Relaxed structures from a DFT study of Ag on Ir's site at the 1/2⟨110⟩ 60° dislocation in Ir (Fm-3m)

They can include metastable forms and reference structures, such as a clean host or a free molecule. Learned potentials proposed many of the starting structures, and made any amorphous part.

The defect in the dipole's cell (AgIr629), relaxed in PBEsol with the first 417 atoms held:
630
Lattice="41.2196 0 -0.6772 1.2199 26.5685 0.7014 0 0 8.1259" pbc="T T T"
Ir 34.02 0.874 -0.262
Ir 29.19 1.041 -0.292
Ir 24.336 1.26 -0.314
Ir 38.848 0.854 -0.192
Ir 35.643 3.057 -0.193
Ir 30.854 3.17 -0.224
Ir 26.027 3.374 -0.24
Ir 32.51 5.323 -0.163
Ir 27.737 5.492 -0.171
Ir 22.82 5.698 -0.175
Ir 40.429 3.069 -0.131
Ir 37.247 5.254 -0.142
Ir 24.94 7.872 -0.109
Ir 20.484 8.04 -0.073
Ir 26.536 10.019 -0.053
Ir 16.011 7.983 0.024
Ir 21.998 10.23 -0.01
Ir 23.564 12.403 0.025
Ir 17.475 10.246 0.074
Ir 19.005 12.484 0.07
Ir 15.953 14.682 0.139
Ir 20.551 14.695 0.09
Ir 22.118 16.889 0.12
Ir 12.946 10.178 0.213
Ir 14.444 12.432 0.158
Ir 11.351 14.57 0.23
Ir 23.715 19.074 0.159
Ir 25.382 21.24 0.206
Ir 11.497 7.925 0.259
Ir 9.859 12.287 0.304
Ir 27.056 23.379 0.269
Ir 28.732 25.497 0.338
Ir 23.893 25.694 0.313
Ir 8.376 9.992 0.387
Ir 5.27 12.09 0.448
Ir 6.76 14.384 0.36
Ir 2.274 7.549 0.544
Ir 6.922 7.704 0.468
Ir 3.773 9.811 0.503
Ir 2.463 0.949 0.604
Ir 3.997 3.19 0.607
Ir 0.762 5.301 0.563
Ir 5.506 5.436 0.586
Ir 7.292 1.122 0.678
Ir 8.803 3.365 0.669
Ir 10.305 5.602 0.677
Ir 12.145 1.304 0.775
Ir 17.028 1.386 0.948
Ir 13.699 3.519 0.879
Ir 21.9 1.357 1.022
Ir 18.641 3.585 1.041
Ir 36.431 0.846 1.119
Ir 31.609 0.943 1.074
Ir 26.766 1.15 1.052
Ir 33.252 3.097 1.143
Ir 28.447 3.265 1.122
Ir 23.597 3.489 1.104
Ir 15.245 5.711 1.092
Ir 38.034 3.048 1.187
Ir 34.88 5.274 1.2
Ir 39.614 5.263 1.228
Ir 30.131 5.398 1.186
Ir 25.317 5.599 1.183
Ir 20.22 5.746 1.175
Ir 27.206 7.746 1.238
Ir 18.258 8.008 1.315
Ir 22.705 7.995 1.259
Ir 24.265 10.141 1.319
Ir 2.131 25.277 1.271
Ir 19.733 10.259 1.379
Ir 21.284 12.469 1.398
Ir 22.851 14.649 1.43
Ir 5.482 23.209 1.39
Ir 6.988 25.452 1.382
Ir 13.752 7.978 1.495
Ir 15.216 10.219 1.49
Ir 16.726 12.467 1.462
Ir 13.652 14.636 1.533
Ir 18.251 14.704 1.465
Ir 24.428 16.827 1.468
Ir 15.171 16.891 1.512
Ir 19.802 16.921 1.481
Ir 12.038 19.034 1.535
Ir 16.707 19.131 1.51
Ir 21.382 19.122 1.511
Ir 8.789 21.141 1.481
Ir 13.537 21.285 1.504
Ir 18.272 21.353 1.531
Ir 10.291 23.387 1.456
Ir 15.081 23.522 1.514
Ir 11.82 25.629 1.454
Ir 12.154 12.372 1.579
Ir 9.054 14.484 1.645
Ir 10.546 16.768 1.584
Ir 7.398 18.868 1.626
Ir 23.007 21.306 1.554
Ir 24.653 23.467 1.613
Ir 19.867 23.557 1.579
Ir 16.652 25.742 1.564
Ir 21.483 25.749 1.647
Ir 9.222 7.81 1.74
Ir 10.664 10.097 1.656
Ir 7.565 12.187 1.735
Ir 5.95 16.577 1.71
Ir 26.309 25.604 1.682
Ir 6.079 9.893 1.807
Ir 0.049 0.886 1.904
Ir 1.602 3.119 1.934
Ir 3.131 5.362 1.928
Ir 4.603 7.618 1.871
Ir 4.875 1.031 1.997
Ir 6.399 3.274 1.99
Ir 7.892 5.521 1.958
Ir 9.719 1.218 2.072
Ir 11.224 3.461 2.081
Ir 14.583 1.353 2.225
Ir 19.468 1.397 2.347
Ir 16.165 3.555 2.34
Ir 12.782 5.647 2.277
Ir 34.02 0.874 2.447
Ir 29.19 1.041 2.416
Ir 24.336 1.26 2.395
Ir 21.138 3.581 2.435
Ir 38.848 0.854 2.517
Ir 35.643 3.057 2.515
Ir 30.854 3.17 2.485
Ir 26.027 3.374 2.469
Ir 32.51 5.323 2.546
Ir 27.737 5.492 2.538
Ir 17.706 5.741 2.507
Ir 22.82 5.698 2.534
Ir 40.429 3.069 2.577
Ir 37.247 5.254 2.567
Ir 24.94 7.872 2.6
Ir 20.484 8.04 2.636
Ir 16.011 7.983 2.732
Ir 26.536 10.019 2.656
Ir 21.998 10.23 2.698
Ir 23.564 12.403 2.733
Ir 4.559 25.355 2.693
Ir 17.475 10.246 2.783
Ir 19.005 12.484 2.778
Ir 15.953 14.682 2.848
Ir 20.551 14.695 2.799
Ir 17.486 16.921 2.847
Ir 22.118 16.889 2.828
Ir 6.395 21.055 2.807
Ir 11.166 21.22 2.848
Ir 7.888 23.301 2.78
Ir 12.688 23.464 2.837
Ir 9.407 25.544 2.772
Ir 12.946 10.178 2.922
Ir 14.444 12.432 2.867
Ir 11.351 14.57 2.938
Ir 12.857 16.839 2.896
Ir 9.711 18.96 2.923
Ir 14.371 19.093 2.871
Ir 19.045 19.142 2.863
Ir 23.715 19.074 2.867
Ir 25.382 21.24 2.915
Ir 15.905 21.333 2.87
Ir 20.639 21.343 2.898
Ir 17.475 23.554 2.904
Ir 14.233 25.7 2.857
Ir 11.497 7.925 2.968
Ir 9.859 12.287 3.013
Ir 8.244 16.68 2.993
Ir 27.056 23.379 2.977
Ir 22.258 23.529 2.953
Ir 28.732 25.497 3.046
Ir 23.893 25.694 3.022
Ir 19.07 25.762 2.969
Ir 8.376 9.992 3.096
Ir 6.76 14.384 3.069
Ir 6.922 7.704 3.177
Ir 3.773 9.811 3.212
Ir 5.27 12.09 3.156
Ir 2.463 0.949 3.312
Ir 3.997 3.19 3.316
Ir 0.762 5.301 3.272
Ir 5.506 5.436 3.295
Ir 2.274 7.549 3.253
Ir 7.292 1.122 3.386
Ir 8.803 3.365 3.377
Ir 10.305 5.602 3.386
Ir 12.145 1.304 3.484
Ir 13.699 3.519 3.587
Ir 17.028 1.386 3.657
Ir 21.9 1.357 3.731
Ir 18.641 3.585 3.749
Ir 36.431 0.846 3.828
Ir 31.609 0.943 3.783
Ir 26.766 1.15 3.761
Ir 28.447 3.265 3.831
Ir 23.597 3.489 3.813
Ir 15.245 5.711 3.801
Ir 38.034 3.048 3.895
Ir 33.252 3.097 3.852
Ir 34.88 5.274 3.908
Ir 39.614 5.263 3.937
Ir 30.131 5.398 3.894
Ir 25.317 5.599 3.892
Ir 20.22 5.746 3.883
Ir 27.206 7.746 3.947
Ir 18.258 8.008 4.023
Ir 22.705 7.995 3.968
Ir 24.265 10.141 4.028
Ir 2.131 25.277 3.98
Ir 19.733 10.259 4.088
Ir 21.284 12.469 4.106
Ir 22.851 14.649 4.139
Ir 5.482 23.209 4.098
Ir 6.988 25.452 4.091
Ir 13.752 7.978 4.203
Ir 15.216 10.219 4.199
Ir 16.726 12.467 4.17
Ir 13.652 14.636 4.241
Ir 18.251 14.704 4.174
Ir 24.428 16.827 4.177
Ir 15.171 16.891 4.221
Ir 19.802 16.921 4.19
Ir 12.038 19.034 4.244
Ir 16.707 19.132 4.218
Ir 21.382 19.122 4.219
Ir 8.789 21.141 4.19
Ir 13.537 21.285 4.213
Ir 18.272 21.353 4.239
Ir 10.291 23.387 4.164
Ir 15.081 23.522 4.222
Ir 11.82 25.629 4.163
Ir 12.154 12.372 4.288
Ir 10.546 16.768 4.292
Ir 7.398 18.868 4.335
Ir 23.007 21.306 4.263
Ir 24.653 23.467 4.322
Ir 19.867 23.557 4.287
Ir 16.652 25.742 4.273
Ir 9.222 7.81 4.449
Ir 10.664 10.097 4.365
Ir 7.565 12.187 4.444
Ir 9.054 14.484 4.353
Ir 5.95 16.577 4.419
Ir 26.309 25.604 4.39
Ir 21.483 25.749 4.355
Ir 6.079 9.893 4.516
Ir 0.049 0.886 4.613
Ir 1.602 3.119 4.642
Ir 3.131 5.362 4.637
Ir 4.603 7.618 4.579
Ir 4.875 1.031 4.705
Ir 6.399 3.274 4.699
Ir 7.892 5.521 4.667
Ir 9.719 1.218 4.78
Ir 11.224 3.461 4.79
Ir 14.583 1.353 4.933
Ir 16.165 3.555 5.048
Ir 12.782 5.647 4.985
Ir 29.19 1.041 5.125
Ir 24.336 1.26 5.103
Ir 19.468 1.397 5.056
Ir 21.138 3.581 5.144
Ir 34.02 0.874 5.156
Ir 38.848 0.854 5.226
Ir 35.643 3.057 5.224
Ir 30.854 3.17 5.194
Ir 26.027 3.374 5.178
Ir 27.737 5.492 5.246
Ir 17.706 5.741 5.216
Ir 22.82 5.698 5.243
Ir 40.429 3.069 5.286
Ir 32.51 5.323 5.254
Ir 37.247 5.254 5.275
Ir 24.94 7.872 5.308
Ir 20.484 8.04 5.344
Ir 16.011 7.983 5.441
Ir 26.536 10.019 5.365
Ir 21.998 10.23 5.407
Ir 23.564 12.403 5.442
Ir 4.559 25.355 5.402
Ir 17.475 10.246 5.492
Ir 19.005 12.484 5.487
Ir 20.551 14.695 5.508
Ir 22.118 16.889 5.537
Ir 6.395 21.055 5.516
Ir 7.888 23.301 5.489
Ir 12.688 23.464 5.546
Ir 9.407 25.544 5.481
Ir 12.946 10.178 5.63
Ir 14.444 12.432 5.576
Ir 11.351 14.57 5.647
Ir 15.953 14.682 5.556
Ir 12.857 16.839 5.605
Ir 17.486 16.921 5.556
Ir 9.711 18.96 5.631
Ir 14.371 19.093 5.58
Ir 19.045 19.142 5.572
Ir 23.715 19.074 5.576
Ir 11.166 21.22 5.557
Ir 25.382 21.24 5.623
Ir 15.905 21.333 5.579
Ir 20.639 21.343 5.607
Ir 17.475 23.554 5.613
Ir 14.233 25.7 5.565
Ir 11.497 7.925 5.676
Ir 9.859 12.287 5.722
Ir 8.244 16.68 5.702
Ir 27.056 23.379 5.686
Ir 22.258 23.529 5.662
Ir 23.893 25.694 5.73
Ir 19.07 25.762 5.678
Ir 8.376 9.992 5.804
Ir 6.76 14.384 5.778
Ir 28.732 25.497 5.755
Ir 6.922 7.704 5.885
Ir 3.773 9.811 5.921
Ir 5.27 12.09 5.865
Ir 2.463 0.949 6.021
Ir 3.997 3.19 6.024
Ir 0.762 5.301 5.981
Ir 5.506 5.436 6.003
Ir 2.274 7.549 5.961
Ir 7.292 1.122 6.095
Ir 8.803 3.365 6.086
Ir 10.305 5.602 6.094
Ir 12.145 1.304 6.192
Ir 13.699 3.519 6.296
Ir 17.028 1.386 6.366
Ir 21.9 1.357 6.439
Ir 36.431 0.846 6.537
Ir 31.609 0.943 6.492
Ir 26.766 1.15 6.47
Ir 28.447 3.265 6.539
Ir 23.597 3.489 6.521
Ir 18.641 3.585 6.458
Ir 15.245 5.711 6.509
Ir 38.034 3.048 6.604
Ir 33.252 3.097 6.561
Ir 34.88 5.274 6.617
Ir 39.614 5.263 6.645
Ir 30.131 5.398 6.603
Ir 25.317 5.599 6.6
Ir 20.22 5.746 6.592
Ir 27.206 7.746 6.655
Ir 18.258 8.008 6.732
Ir 22.705 7.995 6.677
Ir 24.265 10.141 6.737
Ir 2.131 25.277 6.689
Ir 19.733 10.259 6.796
Ir 21.284 12.469 6.815
Ir 22.851 14.649 6.848
Ir 5.482 23.209 6.807
Ir 6.988 25.452 6.799
Ir 13.752 7.978 6.912
Ir 15.216 10.219 6.908
Ir 16.726 12.467 6.879
Ir 18.251 14.704 6.882
Ir 24.428 16.827 6.886
Ir 15.171 16.891 6.929
Ir 19.802 16.921 6.899
Ir 16.707 19.132 6.927
Ir 21.382 19.122 6.928
Ir 8.789 21.141 6.899
Ir 13.537 21.285 6.922
Ir 18.272 21.353 6.948
Ir 10.291 23.387 6.873
Ir 15.081 23.522 6.931
Ir 11.82 25.629 6.871
Ir 12.154 12.372 6.997
Ir 13.652 14.636 6.95
Ir 10.546 16.768 7.001
Ir 7.398 18.868 7.043
Ir 12.038 19.034 6.952
Ir 23.007 21.306 6.971
Ir 24.653 23.467 7.03
Ir 19.867 23.557 6.996
Ir 16.652 25.742 6.982
Ir 10.664 10.097 7.074
Ir 9.054 14.484 7.062
Ir 5.95 16.577 7.128
Ir 26.309 25.604 7.099
Ir 21.483 25.749 7.064
Ir 9.222 7.81 7.158
Ir 6.079 9.893 7.224
Ir 7.565 12.187 7.153
Ir 0.049 0.886 7.322
Ir 3.131 5.362 7.346
Ir 4.603 7.618 7.288
Ir 4.875 1.031 7.414
Ir 1.602 3.119 7.351
Ir 6.399 3.274 7.407
Ir 7.892 5.521 7.376
Ir 9.719 1.218 7.489
Ir 11.224 3.461 7.498
Ir 14.583 1.353 7.642
Ir 12.782 5.647 7.694
Ir 19.468 1.397 7.765
Ir 16.165 3.555 7.757
Ir 21.138 3.581 7.852
Ir 17.706 5.741 7.925
Ir 4.559 25.355 8.11
Ir 6.395 21.055 8.225
Ir 7.888 23.301 8.198
Ir 9.407 25.544 8.19
Ir 12.857 16.839 8.313
Ir 17.486 16.921 8.265
Ir 9.711 18.96 8.34
Ir 14.371 19.093 8.289
Ir 19.045 19.142 8.28
Ir 11.166 21.22 8.266
Ir 15.905 21.333 8.287
Ir 20.639 21.343 8.316
Ir 12.688 23.464 8.254
Ir 17.475 23.554 8.321
Ir 14.233 25.7 8.274
Ir 8.244 16.68 8.411
Ir 22.258 23.529 8.371
Ir 19.07 25.762 8.387
Ir 34.147 7.498 -0.119
Ir 38.822 7.468 -0.116
Ir 29.501 7.638 -0.12
Ir 35.734 9.69 -0.087
Ir 40.367 9.702 -0.113
Ir 31.116 9.813 -0.074
Ir 37.291 11.897 -0.068
Ir 38.811 14.143 -0.056
Ir 40.336 16.381 -0.077
Ir 41.803 18.628 -0.057
Ir 32.691 11.977 -0.035
Ir 28.118 12.181 -0.008
Ir 34.253 14.118 -0.005
Ir 29.708 14.349 0.034
Ag 35.816 16.345 0.025
Ir 25.146 14.571 0.064
Ir 31.288 16.506 0.082
Ir 26.727 16.74 0.107
Ir 32.866 18.636 0.14
Ir 37.293 18.654 0.103
Ir 28.339 18.902 0.159
Ir 35.249 20.882 0.221
Ir 30.178 21.048 0.212
Ir 40.243 20.885 0.271
Ir 36.841 23.026 0.343
Ir 31.898 23.158 0.287
Ir 3.663 16.477 0.444
Ir 38.467 25.217 0.428
Ir 33.594 25.283 0.366
Ir 2.171 14.211 0.514
Ir 41.783 23.076 0.467
Ir 0.671 11.952 0.551
Ir 36.484 7.468 1.237
Ir 41.159 7.496 1.233
Ir 31.817 7.557 1.233
Ir 41.102 14.159 1.25
Ir 33.419 9.731 1.275
Ir 38.052 9.677 1.257
Ir 28.818 9.903 1.288
Ir 34.99 11.914 1.307
Ir 39.59 11.914 1.26
Ir 30.4 12.072 1.333
Ir 36.547 14.091 1.34
Ir 38.095 16.365 1.341
Ir 3.971 20.985 1.343
Ir 25.841 12.299 1.362
Ir 31.987 14.239 1.371
Ir 27.43 14.466 1.404
Ir 33.536 16.413 1.437
Ir 39.548 18.622 1.396
Ir 29.01 16.631 1.452
Ir 35.073 18.622 1.512
Ir 30.616 18.785 1.507
Ir 26.036 19.001 1.514
Ir 32.643 20.937 1.568
Ir 37.78 20.871 1.599
Ir 27.769 21.152 1.565
Ir 29.471 23.273 1.632
Ir 39.324 23.045 1.744
Ir 34.338 23.057 1.661
Ir 36.028 25.22 1.746
Ir 31.159 25.386 1.704
Ir 4.466 14.286 1.793
Ir 40.912 25.244 1.847
Ir 1.461 9.746 1.894
Ir 2.972 12.011 1.859
Ir 1.387 16.411 1.884
Ir 2.838 18.654 1.851
Ir 1.478 20.937 2.424
Ir 34.147 7.498 2.589
Ir 38.823 7.465 2.593
Ir 29.502 7.64 2.589
Ir 35.733 9.687 2.621
Ir 40.367 9.7 2.596
Ir 31.113 9.808 2.636
Ir 37.293 11.896 2.638
Ir 38.822 14.136 2.648
Ir 40.34 16.378 2.624
Ir 32.692 11.982 2.675
Ir 28.118 12.181 2.701
Ir 34.268 14.161 2.699
Ir 29.707 14.347 2.743
Ir 41.804 18.629 2.652
Ir 3.046 23.115 2.667
Ir 25.146 14.57 2.772
Ir 35.816 16.363 2.764
Ir 31.283 16.507 2.789
Ir 26.725 16.741 2.816
Ir 37.309 18.574 2.789
Ir 32.848 18.648 2.86
Ir 28.338 18.902 2.867
Ir 35.228 20.893 2.936
Ir 30.18 21.048 2.921
Ir 40.241 20.883 2.982
Ir 31.898 23.16 2.996
Ir 5.105 18.754 3.079
Ir 36.838 23.022 3.053
Ir 38.465 25.216 3.137
Ir 33.594 25.285 3.073
Ir 2.172 14.211 3.221
Ir 3.665 16.476 3.152
Ir 41.78 23.074 3.175
Ir 0.67 11.952 3.259
Ir 36.486 7.467 3.946
Ir 41.159 7.497 3.943
Ir 31.818 7.557 3.943
Ir 33.42 9.736 3.983
Ir 38.049 9.69 3.965
Ir 28.818 9.904 3.997
Ir 34.991 11.922 4.013
Ir 39.593 11.914 3.968
Ir 30.4 12.073 4.042
Ir 36.545 14.125 4.034
Ir 41.106 14.157 3.958
Ir 38.087 16.354 4.039
Ir 25.841 12.299 4.071
Ir 31.986 14.235 4.081
Ir 27.43 14.467 4.114
Ir 33.551 16.407 4.126
Ir 39.546 18.622 4.108
Ir 3.973 20.984 4.053
Ir 29.021 16.629 4.16
Ir 35.083 18.592 4.193
Ir 30.609 18.785 4.219
Ir 26.036 19 4.223
Ir 32.651 20.945 4.277
Ir 37.77 20.856 4.296
Ir 27.772 21.152 4.274
Ir 29.472 23.274 4.34
Ir 34.346 23.058 4.368
Ir 31.16 25.386 4.412
Ir 4.465 14.287 4.502
Ir 39.318 23.042 4.451
Ir 36.028 25.222 4.455
Ir 1.461 9.747 4.603
Ir 2.972 12.011 4.567
Ir 1.374 16.411 4.594
Ir 2.838 18.651 4.559
Ir 40.908 25.241 4.555
Ir 1.48 20.936 5.132
Ir 34.148 7.498 5.298
Ir 38.823 7.466 5.3
Ir 29.501 7.64 5.297
Ir 35.733 9.687 5.329
Ir 40.367 9.701 5.304
Ir 31.113 9.808 5.343
Ir 37.294 11.891 5.346
Ir 40.343 16.375 5.339
Ir 32.691 11.98 5.382
Ir 28.117 12.181 5.41
Ir 38.826 14.13 5.354
Ir 34.267 14.161 5.424
Ir 35.827 16.349 5.41
Ir 41.803 18.627 5.362
Ir 3.048 23.114 5.375
Ir 29.706 14.348 5.453
Ir 25.145 14.57 5.481
Ir 31.285 16.508 5.504
Ir 26.726 16.74 5.525
Ir 37.305 18.575 5.523
Ir 32.856 18.648 5.559
Ir 28.337 18.902 5.577
Ir 35.211 20.889 5.648
Ir 30.179 21.048 5.629
Ir 40.242 20.882 5.69
Ir 31.898 23.16 5.705
Ir 5.105 18.754 5.788
Ir 36.83 23.017 5.757
Ir 38.462 25.215 5.845
Ir 33.594 25.284 5.785
Ir 2.172 14.211 5.931
Ir 3.664 16.476 5.861
Ir 41.783 23.074 5.883
Ir 0.67 11.952 5.968
Ir 36.484 7.467 6.654
Ir 41.159 7.496 6.651
Ir 31.816 7.556 6.651
Ir 33.419 9.731 6.69
Ir 38.052 9.678 6.674
Ir 28.818 9.903 6.706
Ir 34.991 11.915 6.72
Ir 39.591 11.913 6.679
Ir 30.399 12.072 6.75
Ir 36.554 14.08 6.718
Ir 41.102 14.159 6.669
Ir 38.101 16.348 6.727
Ir 25.841 12.299 6.779
Ir 31.986 14.238 6.79
Ir 27.43 14.465 6.822
Ir 33.537 16.403 6.816
Ir 39.542 18.616 6.819
Ir 3.973 20.985 6.761
Ir 29.01 16.631 6.869
Ir 35.09 18.612 6.891
Ir 30.617 18.786 6.927
Ir 26.035 19.001 6.931
Ir 32.639 20.937 6.987
Ir 37.787 20.878 6.995
Ir 27.769 21.152 6.982
Ir 29.471 23.274 7.049
Ir 34.337 23.055 7.081
Ir 31.159 25.386 7.121
Ir 4.465 14.287 7.21
Ir 39.327 23.048 7.161
Ir 36.027 25.219 7.163
Ir 1.461 9.747 7.311
Ir 2.971 12.011 7.276
Ir 1.387 16.41 7.301
Ir 2.839 18.653 7.267
Ir 40.912 25.244 7.263
Ir 1.481 20.936 7.841
Ir 3.047 23.115 8.083
Ir 5.105 18.754 8.497
